Relaxed structures from a DFT study of these cases:
- the Ta-O pair (Ta on Cu's site and interstitial O) in Cu (Fm-3m); 108-site supercell
- Ta on Cu's site in Cu (Fm-3m); 108-site supercell
- interstitial O in Cu (Fm-3m); 108-site supercell

They can include metastable forms, forms that only their symmetry keeps from distorting, and reference structures, such as a clean host or a free molecule. Many lattices were held, and may come from another functional. Learned potentials proposed many of the starting structures, and made any amorphous part.

A supercell with Ta in place of Cu and interstitial O (107 Cu, 1 O and 1 Ta atoms), relaxed in r2SCAN:
109
Lattice="0 0 10.7158 10.7158 0 0 0 10.7158 0" pbc="T T T"
Cu 1.786 0 1.781
Cu 5.116 0 1.809
O 7.144 0 1.818
Cu 9.172 0 1.809
Cu 0.044 1.832 1.795
Cu 3.528 1.832 1.795
Cu 7.144 2.028 1.809
Cu 1.786 3.594 1.795
Cu 5.312 3.616 1.795
Cu 8.976 3.616 1.795
Cu 0.022 5.358 1.795
Cu 3.55 5.358 1.795
Cu 7.144 5.358 1.781
Cu 1.786 7.122 1.795
Cu 5.312 7.099 1.795
Cu 8.976 7.099 1.795
Cu 7.144 8.688 1.809
Cu 0.044 8.884 1.795
Cu 3.528 8.884 1.795
Cu 0.04 0 3.613
Cu 3.532 0 3.613
Cu 1.786 1.8 3.592
Cu 5.329 1.815 3.603
Cu 8.959 1.815 3.603
Cu 0.014 3.586 3.59
Cu 3.558 3.586 3.59
Cu 7.144 3.612 3.613
Cu 1.786 5.358 3.584
Cu 5.344 5.358 3.592
Cu 8.944 5.358 3.592
Cu 0.014 7.13 3.59
Cu 3.558 7.13 3.59
Cu 7.144 7.104 3.613
Cu 1.786 8.916 3.592
Cu 5.329 8.901 3.603
Cu 8.959 8.901 3.603
Cu 7.144 0 3.797
Cu 1.786 0 5.362
Cu 5.321 0 5.393
Cu 8.966 0 5.393
Cu 0.013 1.801 5.372
Cu 3.559 1.801 5.372
Cu 7.144 1.822 5.393
Cu 1.786 3.582 5.36
Cu 5.342 3.585 5.372
Cu 8.945 3.585 5.372
Cu 0.01 5.358 5.36
Cu 3.562 5.358 5.36
Cu 7.144 5.358 5.362
Cu 1.786 7.133 5.36
Cu 5.342 7.131 5.372
Cu 8.945 7.131 5.372
Cu 0.013 8.914 5.372
Cu 3.559 8.914 5.372
Cu 7.144 8.893 5.393
Cu 0.04 0 7.122
Cu 3.532 0 7.122
Cu 1.786 1.802 7.131
Cu 5.34 1.804 7.142
Cu 8.948 1.804 7.142
Cu 0.014 3.586 7.133
Cu 3.558 3.586 7.133
Cu 7.144 3.612 7.122
Cu 1.786 5.358 7.131
Cu 5.342 5.358 7.131
Cu 8.945 5.358 7.131
Cu 0.014 7.13 7.133
Cu 3.558 7.13 7.133
Cu 7.144 7.104 7.122
Cu 1.786 8.914 7.131
Cu 5.34 8.912 7.142
Cu 8.948 8.912 7.142
Cu 7.144 0 7.163
Cu 1.786 0 8.911
Cu 5.278 0 8.869
Cu 9.01 0 8.869
Cu 0.032 1.811 8.902
Cu 3.54 1.811 8.902
Cu 7.144 1.866 8.869
Cu 1.786 3.589 8.913
Cu 5.332 3.604 8.902
Cu 8.955 3.604 8.902
Cu 0.017 5.358 8.913
Cu 3.555 5.358 8.913
Cu 7.144 5.358 8.911
Cu 1.786 7.127 8.913
Cu 5.332 7.112 8.902
Cu 8.955 7.112 8.902
Cu 7.144 8.85 8.869
Cu 0.032 8.904 8.902
Cu 3.54 8.904 8.902
Ta 7.144 0 10.626
Cu 0.031 0 10.681
Cu 3.541 0 10.681
Cu 1.786 1.799 10.703
Cu 5.293 1.851 10.679
Cu 8.995 1.851 10.679
Cu 0.03 3.602 10.704
Cu 3.542 3.602 10.704
Cu 7.144 3.603 10.681
Cu 1.786 5.358 10.708
Cu 5.345 5.358 10.703
Cu 8.943 5.358 10.703
Cu 0.03 7.114 10.704
Cu 3.542 7.114 10.704
Cu 7.144 7.113 10.681
Cu 1.786 8.917 10.703
Cu 5.293 8.865 10.679
Cu 8.995 8.865 10.679

A supercell with Ta in place of Cu and interstitial O (107 Cu, 1 O and 1 Ta atoms), relaxed in r2SCAN:
109
Lattice="0 0 10.7158 10.7158 0 0 0 10.7158 0" pbc="T T T"
Ta 7.183 0 0.026
Cu 10.677 0 0.045
Cu 1.762 1.807 0.027
Cu 8.971 1.85 0.012
Cu 5.344 1.854 0.026
Cu 0.011 3.606 0.009
Cu 3.555 3.615 0.028
Cu 7.155 3.591 0.009
Cu 1.778 5.358 0.011
Cu 5.367 5.358 0.013
Cu 8.933 5.358 0.006
Cu 0.011 7.11 0.009
Cu 3.555 7.101 0.028
Cu 7.155 7.125 0.009
Cu 1.762 8.909 0.027
Cu 5.344 8.862 0.026
Cu 8.971 8.866 0.012
Cu 3.593 0 0.164
Cu 1.763 0 1.813
Cu 0.002 1.809 1.81
Cu 3.558 1.819 1.821
Cu 7.157 1.843 1.839
Cu 1.777 3.59 1.803
Cu 5.357 3.599 1.81
Cu 8.941 3.596 1.805
Cu -0.001 5.358 1.801
Cu 3.566 5.358 1.803
Cu 7.151 5.358 1.795
Cu 1.777 7.126 1.803
Cu 5.357 7.117 1.81
Cu 8.941 7.12 1.805
Cu 0.002 8.907 1.81
Cu 3.558 8.897 1.821
Cu 7.157 8.873 1.839
Cu 5.349 0 1.854
Cu 8.977 0 1.857
Cu 0.015 0 3.599
Cu 3.558 0 3.598
Cu 7.157 0 3.571
Cu 1.776 1.801 3.577
Cu 5.359 1.811 3.582
Cu 8.943 1.807 3.588
Cu 0 3.585 3.578
Cu 3.566 3.589 3.576
Cu 7.151 3.6 3.592
Cu 1.779 5.358 3.576
Cu 5.358 5.358 3.581
Cu 8.935 5.358 3.58
Cu 0 7.131 3.578
Cu 3.566 7.127 3.576
Cu 7.151 7.115 3.592
Cu 1.776 8.915 3.577
Cu 5.359 8.905 3.582
Cu 8.943 8.909 3.588
Cu 1.77 0 5.338
Cu 5.393 0 5.323
Cu 8.928 0 5.34
Cu 3.567 1.821 5.329
Cu 7.155 1.798 5.345
Cu 10.712 1.804 5.348
Cu 1.778 3.588 5.346
Cu 5.362 3.59 5.346
Cu 3.567 5.358 5.344
Cu 10.714 5.358 5.349
Cu 1.778 7.128 5.346
Cu 5.362 7.126 5.346
Cu 3.567 8.894 5.329
Cu 7.155 8.918 5.345
Cu 10.712 8.912 5.348
Cu 8.935 3.587 5.351
Cu 7.15 5.358 5.352
Cu 8.935 7.129 5.351
Cu 3.592 0 6.948
Cu 7.174 0 7.114
Cu 10.7 0 7.083
Cu 1.764 1.815 7.114
Cu 5.374 1.821 7.107
Cu 8.936 1.808 7.118
Cu 3.567 3.604 7.111
Cu 7.153 3.6 7.117
Cu 10.71 3.591 7.126
Cu 1.777 5.358 7.125
Cu 5.362 5.358 7.123
Cu 8.934 5.358 7.129
Cu 3.567 7.112 7.111
Cu 7.153 7.116 7.117
Cu 10.71 7.125 7.126
Cu 1.764 8.901 7.114
Cu 5.374 8.894 7.107
Cu 8.936 8.908 7.118
Cu 1.552 0 8.934
O 3.485 0 8.895
Cu 5.464 0 8.885
Cu 8.999 0 8.89
Cu 7.165 1.843 8.89
Cu 10.694 1.841 8.918
Cu 3.565 1.971 8.93
Cu 1.759 3.608 8.924
Cu 5.374 3.615 8.918
Cu 8.932 3.599 8.917
Cu 3.565 5.358 8.924
Cu 7.152 5.358 8.927
Cu 10.706 5.358 8.921
Cu 1.759 7.107 8.924
Cu 5.374 7.101 8.918
Cu 8.932 7.116 8.917
Cu 3.565 8.745 8.93
Cu 7.165 8.873 8.89
Cu 10.694 8.874 8.918

A supercell with Ta in place of Cu and interstitial O (107 Cu, 1 O and 1 Ta atoms), relaxed in r2SCAN:
109
Lattice="0 0 10.7158 10.7158 0 0 0 10.7158 0" pbc="T T T"
Cu 5.328 8.9 0.002
Ta 7.207 0.063 0.063
O 8.313 1.169 1.169
Cu 0.067 1.802 1.802
Cu 3.561 1.8 1.8
Cu 1.8 3.592 1.796
Cu 8.946 3.639 1.802
Cu 5.256 3.675 1.796
Cu 0.02 5.372 1.796
Cu 3.543 5.382 1.791
Cu 7.132 5.357 1.785
Cu 1.81 7.115 1.791
Cu 5.333 7.117 1.793
Cu 8.944 7.133 1.8
Cu 0.103 8.828 1.796
Cu 3.545 8.905 1.793
Cu 7.117 8.851 1.83
Cu 1.785 10.704 1.785
Cu 5.279 10.689 1.83
Cu 6.824 1.981 1.981
Cu 9.124 10.396 1.981
Cu 1.8 1.796 3.592
Cu 8.946 1.802 3.639
Cu 0.003 3.575 3.575
Cu 3.547 3.598 3.598
Cu 7.139 3.637 3.637
Cu 1.787 5.359 3.587
Cu 5.334 5.375 3.597
Cu 8.94 5.372 3.592
Cu 0.026 7.119 3.598
Cu 3.566 7.138 3.587
Cu 7.128 7.107 3.595
Cu 1.803 8.906 3.597
Cu 5.334 8.906 3.587
Cu 0.065 10.711 3.637
Cu 3.536 10.7 3.595
Cu 7.116 10.688 3.609
Cu 5.256 1.796 3.675
Cu 8.94 8.828 3.675
Cu 0.02 1.796 5.372
Cu 3.543 1.791 5.382
Cu 7.132 1.785 5.357
Cu 1.787 3.587 5.359
Cu 5.334 3.597 5.375
Cu 8.94 3.592 5.372
Cu 0.015 5.359 5.359
Cu 3.564 5.369 5.369
Cu 7.131 5.375 5.375
Cu 1.797 7.136 5.369
Cu 5.343 7.143 5.37
Cu 8.935 7.115 5.382
Cu 0.025 8.906 5.375
Cu 3.571 8.915 5.37
Cu 7.126 8.908 5.372
Cu 1.803 10.703 5.375
Cu 5.336 10.697 5.372
Cu 8.929 10.704 5.357
Cu 1.81 1.791 7.115
Cu 5.333 1.793 7.117
Cu 8.944 1.8 7.133
Cu 0.026 3.598 7.119
Cu 3.566 3.587 7.138
Cu 7.128 3.595 7.107
Cu 1.797 5.369 7.136
Cu 5.343 5.37 7.143
Cu 8.935 5.382 7.115
Cu 0.015 7.138 7.138
Cu 3.571 7.143 7.143
Cu 7.132 7.134 7.134
Cu 1.798 8.915 7.143
Cu 5.348 8.92 7.144
Cu 8.937 8.905 7.117
Cu 0.023 10.7 7.107
Cu 3.562 10.704 7.134
Cu 7.138 10.71 7.133
Cu 0.103 1.796 8.828
Cu 8.94 3.675 8.828
Cu 5.328 0.002 8.9
Cu 3.545 1.793 8.905
Cu 7.117 1.83 8.851
Cu 1.803 3.597 8.906
Cu 5.334 3.587 8.906
Cu 0.025 5.375 8.906
Cu 3.571 5.37 8.915
Cu 7.126 5.372 8.908
Cu 1.798 7.143 8.915
Cu 5.348 7.144 8.92
Cu 8.937 7.117 8.905
Cu 0.015 8.906 8.906
Cu 3.572 8.92 8.92
Cu 7.145 8.9 8.9
Cu 1.8 10.697 8.908
Cu 8.974 10.689 8.851
Cu 9.124 1.981 10.396
Cu 1.785 1.785 10.704
Cu 5.279 1.83 10.689
Cu 0.065 3.637 10.711
Cu 3.536 3.595 10.7
Cu 7.116 3.609 10.688
Cu 1.803 5.375 10.703
Cu 5.336 5.372 10.697
Cu 8.929 5.357 10.704
Cu 0.023 7.107 10.7
Cu 3.562 7.134 10.704
Cu 7.138 7.133 10.71
Cu 1.8 8.908 10.697
Cu 8.974 8.851 10.689
Cu 0.037 10.688 10.688
Cu 3.561 10.71 10.71
